Relaxed surfaces of MoCaO4 (I41/a)

Miller indices refer to the conventional cell with roughly a = 5.2 Å, c = 11.4 Å. A slab's termination, or an adsorbate's site, needn't be the most stable one. Unless it was free, the lattice is the bulk crystal's, which may come from another functional.

A (001) slab (4 Ca, 4 Mo and 16 O atoms), relaxed in r2SCAN:
24
Lattice="5.226 0 0 0 5.226 0 0 0 25.4859" pbc="T T F"
O 3.483 2.764 7.551
O 1.743 5.075 7.551
Mo 2.613 3.919 8.532
Ca 0 1.306 8.582
O 1.324 3.028 9.435
O 3.902 4.811 9.435
O 1.352 0.462 10.367
O 3.874 2.151 10.367
Mo 2.613 1.306 11.305
Ca 0 3.919 11.307
O 3.406 0.055 12.277
O 1.82 2.558 12.277
O 0.793 0.055 13.208
O 4.433 2.558 13.208
Mo 0 1.306 14.181
Ca 2.613 3.919 14.179
O 3.965 0.462 15.119
O 1.261 2.151 15.119
O 3.937 3.028 16.051
O 1.289 4.811 16.051
Ca 2.613 1.306 16.904
Mo 0 3.919 16.954
O 0.87 2.764 17.934
O 4.356 5.075 17.934

A (112) slab (8 Ca, 8 Mo and 32 O atoms), relaxed in r2SCAN:
48
Lattice="6.7856 0 0 0 7.3907 0 0 0 27.8051" pbc="T T F"
O 1.494 0.757 7.546
O 4.579 0.464 8.43
O 6.754 6.027 8.65
O 4.139 4.935 8.857
Mo 1.687 0.978 9.212
Mo 5.138 6.395 9.225
O 2.657 2.499 9.383
Ca 4.961 2.671 9.368
Ca 1.812 4.754 9.4
O 0.088 1.398 9.916
O 2.369 6.893 10.023
O 6.458 4.194 10.61
O 5.129 6.733 10.994
O 2.486 4.251 11.572
O 4.654 2.408 11.674
O 2.074 1.343 12.097
Ca 6.483 0.904 12.306
Mo 6.455 4.608 12.342
Ca 3.104 6.494 12.327
Mo 3.067 2.781 12.385
O 0.677 6.055 12.557
O 4.859 4.925 13.061
O 0.319 3.179 13.176
O 4.451 0.601 13.676
O 3.083 3.095 14.129
O 0.429 0.516 14.63
O 2.674 6.161 14.744
O 0.071 5.031 15.248
Mo 4.467 0.915 15.421
Ca 1.051 2.791 15.499
Ca 4.43 4.592 15.479
Mo 1.079 6.478 15.464
O 5.46 2.352 15.708
O 2.88 1.287 16.131
O 5.048 6.835 16.233
O 2.405 4.353 16.811
O 1.076 6.892 17.195
O 5.165 4.193 17.782
O 0.66 2.298 17.889
Ca 2.573 1.025 18.437
O 4.876 1.196 18.423
Ca 5.722 6.332 18.405
Mo 5.846 2.718 18.594
Mo 2.396 4.691 18.58
O 3.395 6.151 18.948
O 0.78 5.059 19.155
O 2.954 3.231 19.376
O 6.04 2.938 20.259

A (114) slab (10 Ca, 10 Mo and 40 O atoms), relaxed in r2SCAN:
60
Lattice="7.3907 0 0 3.6953 9.3279 0 0 0 28.4666" pbc="T T F"
O 7.212 8.033 7.584
Mo 6.669 7.874 9.191
O 3.314 1.557 9.298
Ca 10.226 8.111 9.354
O 5.064 8.75 9.438
O 6.442 6.163 9.47
O 6.265 1.118 9.611
O 2.899 5.795 9.759
O 8.096 8.377 10.203
Ca 1.12 1.639 10.264
Mo 4.74 1.87 10.267
O 4.962 3.598 10.262
O 2.242 3.414 11.347
Mo 2.692 5.141 11.366
Ca 6.332 5.077 11.505
O 3.215 7.978 11.622
O 4.341 1.332 11.94
O 6.873 2.694 11.996
O 8.627 5.947 11.992
O 6.064 7.436 11.992
O 1.326 0.691 12.382
O 4.153 5.387 12.383
Ca 8.323 8.298 12.544
Mo 4.653 8.291 12.612
Mo 6.5 2.136 13.637
Ca 2.82 2.192 13.619
O 6.198 0.383 13.768
O 6.82 5.034 13.871
O 5.049 3 14.201
O 6.761 9.121 14.21
O 2.342 4.488 14.266
O 4.325 7.696 14.256
O 7.961 2.455 14.596
O 8.583 7.105 14.699
Ca 4.571 5.296 14.848
Mo 8.281 5.353 14.829
Mo 6.433 8.525 15.855
Ca 10.154 8.519 15.923
O 3.238 2.102 16.084
O 6.065 6.798 16.084
O 1.327 0.053 16.474
O 6.155 1.542 16.474
O 7.908 4.794 16.471
O 3.05 6.157 16.527
O 7.871 8.839 16.845
Ca 1.059 2.411 16.961
Mo 4.699 2.348 17.101
O 5.148 4.074 17.12
O 2.429 3.891 18.205
Mo 2.651 5.618 18.2
Ca 6.271 5.85 18.203
O 10.381 8.439 18.264
O 4.492 1.694 18.707
O 8.516 6.371 18.856
O 0.949 1.326 18.996
O 6.022 8.067 19.029
Ca 8.25 8.705 19.113
O 4.076 5.932 19.169
Mo 4.417 8.942 19.276
O 3.874 8.784 20.883

A (101) slab (6 Ca, 6 Mo and 24 O atoms), relaxed in r2SCAN:
36
Lattice="5.226 0 0 -2.613 6.2623 0 0 0 28.0806" pbc="T T F"
O -0.224 1.926 7.405
Ca 1.261 0.149 7.825
O 3.331 4.194 7.811
O 0.626 5.138 8.33
Mo 3.963 2.742 8.57
O 2.561 1.673 8.902
O -0.038 0.342 9.669
Mo 1.305 5.375 9.923
O -0.436 3.121 10.113
O 2.128 3.968 10.638
O -0.018 5.926 10.981
Ca 1.317 1.743 11.075
Ca -1.303 4.281 12.236
O 5.16 0.05 12.349
O 3.132 2.026 12.7
O 0.513 2.851 13.062
Mo 3.91 0.618 13.465
O 0.029 5.676 13.758
O 2.584 4.388 14.322
Mo 1.316 3.184 14.616
O 4.713 0.951 15.019
O 2.094 1.776 15.381
O 0.066 3.752 15.732
Ca -1.31 5.784 15.845
Ca 3.909 2.059 17.006
O 2.631 4.139 17.099
O 0.485 6.097 17.442
O 0.436 0.681 17.967
Mo 1.308 4.69 18.158
O 0.038 3.46 18.412
O 2.665 2.129 19.179
Mo 1.263 1.06 19.511
O 1.987 4.927 19.75
Ca -1.261 3.654 20.256
O -0.718 5.87 20.269
O 0.224 1.876 20.676
